Relaxed structures from a DFT study of these cases:
- bis(ethylcyclopentadienyl)ruthenium adsorbed on a full inhibitor layer of aniline (bound by aniline → C6H6N* + ½ H2; 2.0 per nm²) on bare W(110)
- the reaction Ru(EtCp)2 → C14H17Ru* + H* (by C-H scission; Ru(EtCp)2 = bis(ethylcyclopentadienyl)ruthenium) at a full inhibitor layer of aniline (bound by aniline → C6H6N* + ½ H2; 2.0 per nm²) on bare W(110)
- bis(ethylcyclopentadienyl)ruthenium adsorbed on a full inhibitor layer of aniline (bound by aniline → C6H6N* + ½ H2; 2.0 per nm²), less one molecule per cell, on bare W(110)
- the reaction Ru(EtCp)2 → C14H17Ru* + H* (by C-H scission; Ru(EtCp)2 = bis(ethylcyclopentadienyl)ruthenium) at a full inhibitor layer of aniline (bound by aniline → C6H6N* + ½ H2; 2.0 per nm²), less one molecule per cell, on bare W(110)

They can include metastable forms and reference structures, such as a clean host or a free molecule. Learned potentials proposed many of the starting structures, and made any amorphous part.

A slab (C32H36N3RuW84), relaxed in r2SCAN+rVV10 with the first 42 atoms held:
156
Lattice="12.9382 0 0 -5.9863 11.47 0 0 0 27.5" pbc="T T F"
W 3.862 0.273 6
W 11.586 0.819 6
W 6.373 1.365 6
W 1.159 1.912 6
W 8.883 2.458 6
W 3.669 3.004 6
W -1.545 3.55 6
W 6.179 4.096 6
W 0.965 4.643 6
W 8.69 5.189 6
W 3.476 5.735 6
W -1.738 6.281 6
W 5.986 6.827 6
W 0.772 7.374 6
W 8.497 7.92 6
W 3.283 8.466 6
W -1.931 9.012 6
W 5.793 9.558 6
W 0.579 10.104 6
W -4.635 10.651 6
W 3.09 11.197 6
W 0 0 8.235
W 7.724 0.546 8.235
W 2.51 1.092 8.235
W 10.235 1.639 8.235
W 5.021 2.185 8.235
W -0.193 2.731 8.235
W 7.531 3.277 8.235
W 2.317 3.823 8.235
W 10.042 4.37 8.235
W 4.828 4.916 8.235
W -0.386 5.462 8.235
W 7.338 6.008 8.235
W 2.124 6.554 8.235
W -3.09 7.101 8.235
W 4.635 7.647 8.235
W -0.579 8.193 8.235
W 7.145 8.739 8.235
W 1.931 9.285 8.235
W -3.283 9.832 8.235
W 4.441 10.378 8.235
W -0.772 10.924 8.235
W 6.377 1.341 10.448
W 8.87 2.477 10.441
W -1.716 6.275 10.45
W 3.852 0.261 10.5
W 11.591 0.834 10.477
W 1.174 1.906 10.504
W 3.689 3.007 10.507
W -1.562 3.547 10.477
W 6.182 4.082 10.467
W 0.943 4.629 10.453
W 8.691 5.216 10.459
W 3.478 5.721 10.48
W 5.964 6.816 10.487
W 0.776 7.379 10.455
W 8.48 7.947 10.452
W 3.296 8.484 10.47
W -1.953 8.994 10.484
W 5.795 9.582 10.495
W 0.575 10.087 10.468
W -4.638 10.664 10.479
W 3.101 11.209 10.473
W 7.508 3.274 12.532
W 7.693 0.531 12.597
W -0.428 5.454 12.638
W 2.144 6.578 12.575
W -3.099 7.007 12.622
W 7.15 8.722 12.596
W 1.983 9.281 12.627
W -0.725 10.868 12.601
W 2.559 1.046 12.709
W 10.162 1.656 12.693
W 5.035 2.137 12.687
W 2.235 3.918 12.711
W 10.082 4.375 12.701
W 7.37 5.971 12.652
W 4.675 7.638 12.66
W -0.506 8.151 12.672
W 4.469 10.374 12.685
W 0.018 0.026 12.759
W -0.186 2.753 12.751
W 4.959 4.892 12.824
W -3.274 9.862 12.799
N 3.759 1.834 14.405
N 9.946 3.101 14.45
N -0.543 6.897 14.414
C 8.667 7.141 14.546
C 3.77 3.247 14.643
C 2.595 5.416 14.568
C 3.97 6.047 14.586
C -1.824 7.476 14.619
C -4.414 8.625 14.583
C 10.921 2.129 14.744
C 5.464 11.163 14.737
C 10.441 0.758 14.81
C 2.51 3.955 14.822
C -2.95 6.581 14.769
C 0.313 1.409 14.892
C -0.619 2.519 14.904
H 9.061 2.889 14.903
H 7.823 6.543 14.929
H 4.009 7.117 14.87
C -1.968 8.912 14.884
H 7.543 8.963 14.95
C 12.842 0.036 14.964
C 5.022 3.87 15.002
C -3.287 9.453 15.002
C 5.095 5.274 15.08
H 1.816 5.964 15.107
H 0.161 7.199 15.087
H 2.714 9.496 15.127
H 5.173 10.176 15.109
H 4.139 1.27 15.161
H 1.323 1.61 15.229
H -2.797 5.604 15.214
H 5.856 3.252 15.318
H -1.139 9.439 15.348
H 9.522 0.551 15.353
H -0.4 3.389 15.518
H 5.948 5.768 15.523
H -5.43 10.811 15.474
H 1.806 3.589 15.564
H -3.441 10.343 15.599
H 1.003 11.462 15.811
C 1.976 9.45 15.927
C 1.086 10.503 16.306
H 5.032 8.264 16.652
H 2.278 7.399 16.793
C 1.749 8.343 16.804
H 6.455 9.178 17.163
H -0.711 6.367 17.292
H 6.429 7.426 17.352
C 5.816 8.327 17.412
C 0.309 10.041 17.414
H 5.078 11.107 17.381
H -1.833 7.664 17.693
C 0.715 8.703 17.733
H -0.458 10.599 17.933
Ru 2.411 10.055 17.973
C -1.073 6.997 18.108
C 4.411 10.908 18.207
H 9.248 1.351 18.366
C 9.431 0.35 18.727
C 0.075 7.797 18.733
H -1.551 6.35 18.846
C 5.21 8.483 18.801
C 4.333 9.687 18.952
H 0.826 7.113 19.138
H 4.632 7.59 19.059
H 6.019 8.547 19.54
H -0.298 8.39 19.573
C 2.763 11.174 19.804
C 3.31 9.862 19.942
H 7.959 0.13 20.403
H 3.008 9.12 20.667

A slab (C32H36N3RuW84), relaxed in r2SCAN+rVV10 with the first 42 atoms held:
156
Lattice="12.9382 0 0 -5.9863 11.47 0 0 0 27.5" pbc="T T F"
W 3.862 0.273 6
W 11.586 0.819 6
W 6.373 1.365 6
W 1.159 1.912 6
W 8.883 2.458 6
W 3.669 3.004 6
W -1.545 3.55 6
W 6.179 4.096 6
W 0.965 4.643 6
W 8.69 5.189 6
W 3.476 5.735 6
W -1.738 6.281 6
W 5.986 6.827 6
W 0.772 7.374 6
W 8.497 7.92 6
W 3.283 8.466 6
W -1.931 9.012 6
W 5.793 9.558 6
W 0.579 10.104 6
W -4.635 10.651 6
W 3.09 11.197 6
W 0 0 8.235
W 7.724 0.546 8.235
W 2.51 1.092 8.235
W 10.235 1.639 8.235
W 5.021 2.185 8.235
W -0.193 2.731 8.235
W 7.531 3.277 8.235
W 2.317 3.823 8.235
W 10.042 4.37 8.235
W 4.828 4.916 8.235
W -0.386 5.462 8.235
W 7.338 6.008 8.235
W 2.124 6.554 8.235
W -3.09 7.101 8.235
W 4.635 7.647 8.235
W -0.579 8.193 8.235
W 7.145 8.739 8.235
W 1.931 9.285 8.235
W -3.283 9.832 8.235
W 4.441 10.378 8.235
W -0.772 10.924 8.235
W 6.377 1.34 10.45
W 8.869 2.476 10.44
W -1.714 6.275 10.449
W 3.85 0.262 10.5
W 11.59 0.832 10.478
W 1.173 1.907 10.504
W 3.689 3.007 10.507
W -1.561 3.547 10.477
W 6.183 4.081 10.465
W 0.943 4.629 10.453
W 8.693 5.215 10.457
W 3.478 5.722 10.48
W 5.966 6.815 10.486
W 0.775 7.378 10.455
W 8.481 7.948 10.45
W 3.298 8.483 10.468
W -1.952 8.996 10.485
W 5.794 9.582 10.496
W 0.574 10.089 10.466
W -4.638 10.664 10.48
W 3.1 11.208 10.474
W 7.509 3.269 12.529
W 7.696 0.522 12.609
W -0.427 5.455 12.64
W 7.372 5.97 12.649
W 2.145 6.582 12.576
W -3.098 7.008 12.618
W 7.151 8.722 12.596
W 1.983 9.284 12.616
W -0.722 10.87 12.601
W 2.555 1.045 12.708
W 10.16 1.657 12.69
W 5.03 2.141 12.69
W 2.236 3.92 12.711
W 10.083 4.377 12.699
W 4.676 7.64 12.662
W -0.5 8.154 12.676
W 4.457 10.372 12.698
W 0.015 0.024 12.757
W -0.185 2.753 12.751
W 4.966 4.893 12.82
W -3.271 9.862 12.801
N 3.749 1.819 14.408
N 9.946 3.102 14.443
N -0.549 6.902 14.411
C 8.663 7.143 14.536
C 3.772 3.23 14.648
C 2.62 5.413 14.565
C 3.998 6.034 14.589
C -1.832 7.478 14.62
C -4.418 8.628 14.579
C 10.922 2.13 14.736
C 5.456 11.164 14.729
C 10.436 0.761 14.8
C 2.52 3.953 14.822
C -2.955 6.581 14.764
C 0.31 1.402 14.895
C -0.618 2.515 14.904
H 9.064 2.893 14.904
H 7.817 6.544 14.915
H 4.052 7.1 14.883
C -1.974 8.912 14.895
C 12.835 0.03 14.961
C 5.033 3.843 14.992
H 7.541 8.966 14.951
C -3.293 9.454 15.005
C 5.12 5.248 15.073
H 1.845 5.966 15.102
H 0.151 7.202 15.087
H 5.153 10.179 15.097
H 4.142 1.252 15.155
H 1.319 1.6 15.236
H -2.804 5.604 15.21
H 9.513 0.556 15.336
H 5.861 3.218 15.306
H -1.146 9.436 15.367
H -0.399 3.383 15.52
H 5.976 5.731 15.521
H -5.444 10.802 15.476
H 1.809 3.596 15.563
H 2.316 8.123 15.62
H -3.451 10.339 15.608
H 1.443 10.636 15.755
C 1.738 8.528 16.44
H 5.504 8.493 16.393
H 0.084 5.52 16.535
C 1.29 9.884 16.518
H 7.71 7.619 17.223
H 4.895 11.112 17.281
H 2.397 6.018 17.423
C 5.625 8.224 17.449
H 5.26 7.197 17.546
C 0.299 5.512 17.606
C 1.304 7.832 17.619
H 7.493 9.305 17.703
C 0.568 10.035 17.739
C 7.105 8.292 17.835
H 0.473 4.475 17.905
C 1.51 6.385 17.949
H -0.595 5.868 18.122
C 4.548 10.52 18.115
H 0.095 10.94 18.091
Ru 2.632 9.462 18.19
C 4.788 9.121 18.303
C 0.575 8.776 18.414
H 7.244 8.017 18.882
H 1.723 6.297 19.018
C 3.792 11.003 19.225
H 9.447 0.549 19.373
H 0.107 8.563 19.364
C 4.181 8.752 19.546
H 4.194 7.762 19.978
C 3.564 9.908 20.112
H 3.029 9.95 21.048

A slab (C32H36N3RuW84), relaxed in r2SCAN+rVV10 with the first 42 atoms held:
156
Lattice="12.9382 0 0 -5.9863 11.47 0 0 0 27.5" pbc="T T F"
W 3.862 0.273 6
W 11.586 0.819 6
W 6.373 1.365 6
W 1.159 1.912 6
W 8.883 2.458 6
W 3.669 3.004 6
W -1.545 3.55 6
W 6.179 4.096 6
W 0.965 4.643 6
W 8.69 5.189 6
W 3.476 5.735 6
W -1.738 6.281 6
W 5.986 6.827 6
W 0.772 7.374 6
W 8.497 7.92 6
W 3.283 8.466 6
W -1.931 9.012 6
W 5.793 9.558 6
W 0.579 10.104 6
W -4.635 10.651 6
W 3.09 11.197 6
W 0 0 8.235
W 7.724 0.546 8.235
W 2.51 1.092 8.235
W 10.235 1.639 8.235
W 5.021 2.185 8.235
W -0.193 2.731 8.235
W 7.531 3.277 8.235
W 2.317 3.823 8.235
W 10.042 4.37 8.235
W 4.828 4.916 8.235
W -0.386 5.462 8.235
W 7.338 6.008 8.235
W 2.124 6.554 8.235
W -3.09 7.101 8.235
W 4.635 7.647 8.235
W -0.579 8.193 8.235
W 7.145 8.739 8.235
W 1.931 9.285 8.235
W -3.283 9.832 8.235
W 4.441 10.378 8.235
W -0.772 10.924 8.235
W 0.943 4.632 10.447
W 8.484 7.946 10.443
W 3.849 0.262 10.494
W 11.591 0.824 10.477
W 6.372 1.343 10.45
W 1.173 1.905 10.501
W 8.858 2.455 10.455
W 3.683 3.012 10.499
W -1.568 3.54 10.471
W 6.179 4.085 10.455
W 8.692 5.211 10.451
W 3.474 5.727 10.473
W -1.713 6.273 10.45
W 5.965 6.819 10.478
W 0.771 7.384 10.456
W 3.295 8.492 10.478
W -1.945 9.001 10.493
W 5.803 9.581 10.486
W 0.585 10.102 10.483
W -4.631 10.661 10.479
W 3.108 11.205 10.484
W 7.488 3.282 12.526
W 4.997 2.177 12.64
W -0.426 5.437 12.625
W 7.369 5.975 12.638
W 2.146 6.59 12.577
W -3.098 7.004 12.597
W 4.685 7.618 12.635
W 7.155 8.722 12.589
W 1.991 9.263 12.647
W -0.753 10.873 12.591
W 0.024 0.008 12.742
W 2.551 1.058 12.707
W 10.166 1.64 12.686
W -0.183 2.751 12.736
W 2.227 3.933 12.712
W 10.078 4.362 12.705
W -0.499 8.147 12.717
W 4.471 10.382 12.74
W 7.651 0.583 12.767
W 4.954 4.9 12.815
W -3.274 9.851 12.801
H 3.154 9.911 13.977
N 3.735 1.87 14.365
N 9.975 3.037 14.414
N -0.561 6.782 14.401
C 8.645 7.088 14.491
C 3.757 3.277 14.611
C 2.598 5.447 14.574
C 3.981 6.065 14.592
C -1.848 7.344 14.621
C -4.407 8.577 14.584
C 10.98 2.088 14.708
C -2.991 6.461 14.706
C 10.544 0.694 14.785
C 2.504 3.988 14.82
H 7.781 6.492 14.844
H -0.759 10.856 14.8
C 5.605 11.141 14.77
C 7.116 0.627 14.94
C 0.39 1.443 14.872
C -0.576 2.519 14.894
H 9.097 2.832 14.877
H 4.032 7.127 14.893
C -1.963 8.755 14.937
C 0.031 0.061 14.955
C 5.02 3.877 14.981
H 7.567 8.928 14.983
C -3.254 9.364 15.012
H 4.149 1.316 15.111
C 5.099 5.278 15.076
H 1.84 5.995 15.141
H 0.122 7.01 15.118
H 1.399 1.674 15.19
H 10.054 5.483 15.165
H 5.365 10.158 15.166
H 9.63 0.444 15.311
H 5.839 3.243 15.306
C 5.875 0.045 15.384
H -1.123 9.218 15.444
H -5.269 10.856 15.444
H -0.383 3.399 15.501
H 5.955 5.763 15.524
H 1.991 8.228 15.481
H 1.807 3.622 15.568
H -3.381 10.231 15.65
C 7.548 1.353 16.118
H 8.479 1.889 16.245
H 4.027 9.666 16.445
C 2.021 8.692 16.461
C 5.515 0.472 16.711
Ru 1.316 10.747 16.773
C 3.101 9.476 16.962
C 6.586 1.295 17.18
H 4.62 0.201 17.254
H 0.031 8.19 17.377
C 0.983 8.698 17.441
H 10.031 0.953 17.835
H 5.274 11.165 17.822
H 6.33 3.087 18.275
C 2.751 9.973 18.257
C 10.57 0.244 18.466
C 6.67 2.06 18.463
C 1.436 9.487 18.545
H 7.723 2.139 18.753
H 11.167 0.805 19.187
C 3.613 10.778 19.177
H 4.791 1.45 19.365
H 0.886 9.672 19.456
C 5.856 1.466 19.605
H 6.168 0.441 19.807
H 4.178 10.09 19.819
H 2.966 11.353 19.847
H 5.979 2.052 20.517

A slab (C32H36N3RuW84), relaxed in r2SCAN+rVV10 with the first 42 atoms held:
156
Lattice="12.9382 0 0 -5.9863 11.47 0 0 0 27.5" pbc="T T F"
W 3.862 0.273 6
W 11.586 0.819 6
W 6.373 1.365 6
W 1.159 1.912 6
W 8.883 2.458 6
W 3.669 3.004 6
W -1.545 3.55 6
W 6.179 4.096 6
W 0.965 4.643 6
W 8.69 5.189 6
W 3.476 5.735 6
W -1.738 6.281 6
W 5.986 6.827 6
W 0.772 7.374 6
W 8.497 7.92 6
W 3.283 8.466 6
W -1.931 9.012 6
W 5.793 9.558 6
W 0.579 10.104 6
W -4.635 10.651 6
W 3.09 11.197 6
W 0 0 8.235
W 7.724 0.546 8.235
W 2.51 1.092 8.235
W 10.235 1.639 8.235
W 5.021 2.185 8.235
W -0.193 2.731 8.235
W 7.531 3.277 8.235
W 2.317 3.823 8.235
W 10.042 4.37 8.235
W 4.828 4.916 8.235
W -0.386 5.462 8.235
W 7.338 6.008 8.235
W 2.124 6.554 8.235
W -3.09 7.101 8.235
W 4.635 7.647 8.235
W -0.579 8.193 8.235
W 7.145 8.739 8.235
W 1.931 9.285 8.235
W -3.283 9.832 8.235
W 4.441 10.378 8.235
W -0.772 10.924 8.235
W 0.944 4.632 10.447
W -1.715 6.275 10.449
W 8.482 7.947 10.444
W 3.852 0.263 10.495
W 11.59 0.83 10.479
W 6.379 1.341 10.456
W 1.174 1.906 10.503
W 8.858 2.453 10.461
W 3.688 3.012 10.503
W -1.567 3.542 10.472
W 6.181 4.084 10.458
W 8.691 5.21 10.452
W 3.476 5.727 10.474
W 5.965 6.818 10.479
W 0.769 7.379 10.451
W 3.295 8.487 10.468
W -1.947 9.001 10.492
W 5.8 9.584 10.491
W 0.589 10.103 10.483
W -4.632 10.662 10.479
W 3.112 11.207 10.48
W 7.491 3.284 12.531
W 5.015 2.168 12.64
W -0.428 5.444 12.628
W 7.364 5.977 12.64
W 2.143 6.592 12.576
W -3.1 7.011 12.597
W 4.677 7.633 12.648
W 7.155 8.723 12.591
W 1.971 9.267 12.614
W -0.758 10.868 12.592
W 2.551 1.06 12.703
W 10.173 1.657 12.695
W -0.179 2.762 12.74
W 2.225 3.939 12.717
W 10.076 4.376 12.701
W -0.502 8.148 12.708
W 4.501 10.365 12.705
W 0.021 0.021 12.753
W 7.658 0.562 12.81
W 4.95 4.9 12.822
W -3.28 9.855 12.803
H 2.813 10.499 13.734
N 3.734 1.888 14.354
N 9.981 3.079 14.424
N -0.57 6.8 14.401
C 8.637 7.1 14.494
C 3.752 3.297 14.599
C 2.588 5.461 14.576
C 3.973 6.076 14.588
C -1.857 7.363 14.62
C -4.421 8.587 14.588
C 10.978 2.129 14.729
C -2.999 6.48 14.712
C 5.567 11.176 14.733
C 10.524 0.75 14.796
C 2.495 4.001 14.823
H 7.775 6.502 14.848
H -0.796 10.919 14.831
C 0.377 1.445 14.882
C -0.571 2.539 14.898
H 9.1 2.871 14.881
H 4.025 7.142 14.879
C -1.977 8.774 14.94
C -0.001 0.066 14.958
C 7.081 0.682 14.974
C 5.012 3.893 14.988
H 7.554 8.936 14.989
C -3.269 9.376 15.017
H 4.128 1.335 15.112
C 5.09 5.293 15.083
H 1.834 6.011 15.147
H 0.116 7.03 15.115
H 5.304 10.181 15.094
H 1.388 1.663 15.207
H 10.051 5.5 15.166
H 9.612 0.505 15.328
H 5.826 3.258 15.322
C 5.845 0.095 15.421
H 2.005 8.318 15.44
H -1.135 9.243 15.438
H -0.36 3.419 15.499
H 5.944 5.78 15.531
H -5.321 10.85 15.457
H 1.811 3.632 15.583
H -3.4 10.252 15.641
C 7.52 1.408 16.147
H 8.449 1.949 16.267
C 2.028 8.759 16.431
H 4.025 9.751 16.446
C 5.495 0.516 16.753
Ru 1.3 10.796 16.794
C 3.099 9.541 16.954
C 6.565 1.341 17.217
H 4.602 0.243 17.3
H 0.045 8.211 17.335
C 0.99 8.729 17.412
H 9.997 0.995 17.876
H 5.257 11.224 17.852
H 6.278 3.118 18.33
C 2.742 10.002 18.26
C 10.544 0.286 18.501
C 6.655 2.1 18.503
C 1.434 9.494 18.536
H 7.711 2.211 18.769
H 11.13 0.847 19.23
C 3.596 10.799 19.196
H 4.82 1.417 19.442
H 0.881 9.649 19.451
C 5.888 1.473 19.659
H 6.243 0.46 19.85
H 4.168 10.106 19.826
H 2.943 11.356 19.875
H 6.009 2.06 20.571

A slab (C26H30N2RuW84), relaxed in r2SCAN+rVV10 with the first 42 atoms held:
143
Lattice="12.9382 0 0 -5.9863 11.47 0 0 0 27.5" pbc="T T F"
W 3.862 0.273 6
W 11.586 0.819 6
W 6.373 1.365 6
W 1.159 1.912 6
W 8.883 2.458 6
W 3.669 3.004 6
W -1.545 3.55 6
W 6.179 4.096 6
W 0.965 4.643 6
W 8.69 5.189 6
W 3.476 5.735 6
W -1.738 6.281 6
W 5.986 6.827 6
W 0.772 7.374 6
W 8.497 7.92 6
W 3.283 8.466 6
W -1.931 9.012 6
W 5.793 9.558 6
W 0.579 10.104 6
W -4.635 10.651 6
W 3.09 11.197 6
W 0 0 8.235
W 7.724 0.546 8.235
W 2.51 1.092 8.235
W 10.235 1.639 8.235
W 5.021 2.185 8.235
W -0.193 2.731 8.235
W 7.531 3.277 8.235
W 2.317 3.823 8.235
W 10.042 4.37 8.235
W 4.828 4.916 8.235
W -0.386 5.462 8.235
W 7.338 6.008 8.235
W 2.124 6.554 8.235
W -3.09 7.101 8.235
W 4.635 7.647 8.235
W -0.579 8.193 8.235
W 7.145 8.739 8.235
W 1.931 9.285 8.235
W -3.283 9.832 8.235
W 4.441 10.378 8.235
W -0.772 10.924 8.235
W 6.363 1.339 10.446
W 8.869 2.479 10.446
W 0.934 4.631 10.446
W 0.798 7.393 10.425
W -4.629 10.67 10.449
W 3.854 0.272 10.492
W 11.588 0.822 10.467
W 1.165 1.908 10.505
W 3.681 3.013 10.507
W -1.575 3.532 10.467
W 6.183 4.09 10.471
W 8.699 5.211 10.478
W 3.475 5.72 10.48
W -1.742 6.284 10.471
W 5.964 6.805 10.483
W 8.494 7.932 10.465
W 3.308 8.469 10.469
W -1.931 9.014 10.505
W 5.805 9.568 10.491
W 0.584 10.093 10.474
W 3.09 11.184 10.48
W 7.497 3.275 12.538
W -0.399 5.427 12.534
W 7.684 0.567 12.591
W 2.09 6.587 12.595
W 4.645 7.635 12.639
W 7.174 8.725 12.561
W 2.55 1.073 12.68
W 10.175 1.629 12.67
W 5.027 2.151 12.657
W 2.205 3.936 12.731
W 7.38 5.997 12.666
W -0.535 8.12 12.668
W 1.937 9.256 12.728
W -3.25 9.834 12.711
W 4.496 10.386 12.698
W -0.727 10.873 12.731
W -5.924 11.452 12.734
W -0.199 2.715 12.758
W 10.085 4.385 12.755
W 4.938 4.893 12.834
W -3.116 7.073 12.761
N 3.725 1.91 14.351
N 9.95 2.932 14.412
C 1.006 10.801 14.414
C 3.729 3.32 14.611
C 2.562 5.476 14.576
C 3.948 6.091 14.581
Ru -1.786 8.949 14.567
H 7.516 0.313 14.655
C 10.528 0.611 14.742
C 10.984 2.01 14.672
H 7.794 5.756 14.732
C -2.96 6.018 14.683
C 8.588 6.552 14.71
C 5.591 11.057 14.727
C 2.465 4.016 14.836
C 0.377 1.366 14.927
C -0.582 2.446 14.92
H 9.09 2.708 14.907
H 3.997 7.166 14.853
C 1.703 9.577 14.947
C 4.981 3.92 15.011
H 10.101 4.967 14.971
C -5.975 11.458 14.963
H 3.98 1.331 15.147
C 5.061 5.317 15.094
H 1.786 6.051 15.096
H 5.325 10.07 15.111
C -0.38 10.782 15.072
H 2.758 9.627 15.217
H 9.647 0.412 15.348
H 1.383 1.595 15.256
H 5.801 3.287 15.336
H 6.869 8.775 15.337
H 5.243 0.281 15.403
H -5.258 10.754 15.356
H 5.915 5.808 15.532
C -2.154 6.994 15.477
H -0.409 3.309 15.556
H 1.783 3.648 15.598
C 8.545 7.574 15.746
H -1.208 6.67 15.901
C 0.831 9.001 15.926
C -0.339 9.742 16.111
C -3.109 7.792 16.223
C 7.302 8.24 16.203
H 6.543 7.482 16.436
H 1.126 8.178 16.57
H -2.886 8.384 17.096
H -4.705 9.918 17.225
H -2.006 10.311 17.347
C 7.467 9.161 17.403
C -0.984 9.936 17.462
H 6.534 9.679 17.629
H 5.885 0.42 17.828
H -1.051 8.975 17.982
H 7.764 8.591 18.286
C -0.183 10.919 18.322
H 0.829 10.546 18.491
H -0.661 11.074 19.291

A slab (C26H30N2RuW84), relaxed in r2SCAN+rVV10 with the first 42 atoms held:
143
Lattice="12.9382 0 0 -5.9863 11.47 0 0 0 27.5" pbc="T T F"
W 3.862 0.273 6
W 11.586 0.819 6
W 6.373 1.365 6
W 1.159 1.912 6
W 8.883 2.458 6
W 3.669 3.004 6
W -1.545 3.55 6
W 6.179 4.096 6
W 0.965 4.643 6
W 8.69 5.189 6
W 3.476 5.735 6
W -1.738 6.281 6
W 5.986 6.827 6
W 0.772 7.374 6
W 8.497 7.92 6
W 3.283 8.466 6
W -1.931 9.012 6
W 5.793 9.558 6
W 0.579 10.104 6
W -4.635 10.651 6
W 3.09 11.197 6
W 0 0 8.235
W 7.724 0.546 8.235
W 2.51 1.092 8.235
W 10.235 1.639 8.235
W 5.021 2.185 8.235
W -0.193 2.731 8.235
W 7.531 3.277 8.235
W 2.317 3.823 8.235
W 10.042 4.37 8.235
W 4.828 4.916 8.235
W -0.386 5.462 8.235
W 7.338 6.008 8.235
W 2.124 6.554 8.235
W -3.09 7.101 8.235
W 4.635 7.647 8.235
W -0.579 8.193 8.235
W 7.145 8.739 8.235
W 1.931 9.285 8.235
W -3.283 9.832 8.235
W 4.441 10.378 8.235
W -0.772 10.924 8.235
W 0.933 4.631 10.445
W 0.794 7.391 10.421
W -4.628 10.67 10.449
W 3.851 0.271 10.487
W 11.59 0.819 10.464
W 6.368 1.338 10.455
W 1.166 1.908 10.505
W 8.868 2.478 10.451
W 3.681 3.017 10.506
W -1.575 3.53 10.465
W 6.182 4.094 10.47
W 8.694 5.209 10.478
W 3.474 5.721 10.477
W -1.744 6.282 10.469
W 5.963 6.805 10.483
W 8.494 7.93 10.465
W 3.308 8.466 10.465
W -1.934 9.013 10.499
W 5.807 9.565 10.489
W 0.595 10.1 10.48
W 3.093 11.184 10.484
W 7.499 3.287 12.545
W -0.407 5.422 12.531
W 5.005 2.137 12.643
W 2.079 6.594 12.592
W 4.645 7.637 12.639
W 7.175 8.721 12.561
W 7.697 0.548 12.695
W 2.547 1.082 12.68
W 10.184 1.629 12.66
W 2.2 3.94 12.733
W 7.378 5.991 12.67
W -0.55 8.116 12.664
W 1.919 9.263 12.696
W -3.253 9.836 12.712
W 4.499 10.373 12.686
W -0.741 10.847 12.705
W -5.929 11.445 12.737
W -0.192 2.716 12.756
W 10.078 4.373 12.756
W 4.919 4.895 12.834
W -3.118 7.069 12.768
H 6.911 1.974 13.792
C 1.071 10.815 14.332
N 3.716 1.926 14.354
N 9.933 2.917 14.41
C 3.712 3.34 14.609
C 2.536 5.486 14.574
C 3.921 6.107 14.576
Ru -1.817 8.954 14.556
C 10.508 0.598 14.742
C 10.96 1.994 14.681
H 7.793 5.756 14.747
C -2.96 6.01 14.684
C 8.592 6.548 14.726
C 5.572 11.047 14.723
C 2.442 4.027 14.84
H 3.965 7.183 14.843
C 0.358 1.354 14.93
C -0.604 2.43 14.915
H 9.065 2.691 14.889
C 4.956 3.948 15.024
H 10.104 4.958 14.97
C 1.726 9.663 14.983
C -0.284 10.866 14.996
C 6.944 11.446 14.963
C 5.029 5.341 15.105
H 1.758 6.063 15.089
H 2.803 9.551 15.082
H 5.309 10.055 15.097
H 5.317 0.379 15.245
H 3.962 1.354 15.159
H 9.601 0.387 15.303
H 1.362 1.586 15.265
H 5.779 3.321 15.348
H 6.874 8.752 15.368
H -5.281 10.741 15.361
H -0.432 3.297 15.545
H 5.883 5.838 15.536
C -2.145 6.987 15.463
H 1.765 3.659 15.605
C 8.563 7.566 15.766
H -1.177 6.68 15.852
C 0.866 9.125 15.971
C -0.326 9.862 16.061
C -3.085 7.78 16.232
C 7.324 8.232 16.235
H 6.575 7.472 16.489
H 1.154 8.344 16.669
H -2.845 8.371 17.102
H -4.674 9.924 17.224
H -2.057 10.462 17.194
C 7.502 9.168 17.421
C -1.03 10.124 17.372
H 5.771 0.651 17.658
H 6.571 9.686 17.653
H -1.096 9.196 17.948
C -0.292 11.178 18.203
H 7.812 8.609 18.306
H 0.723 10.846 18.429
H -0.81 11.372 19.145
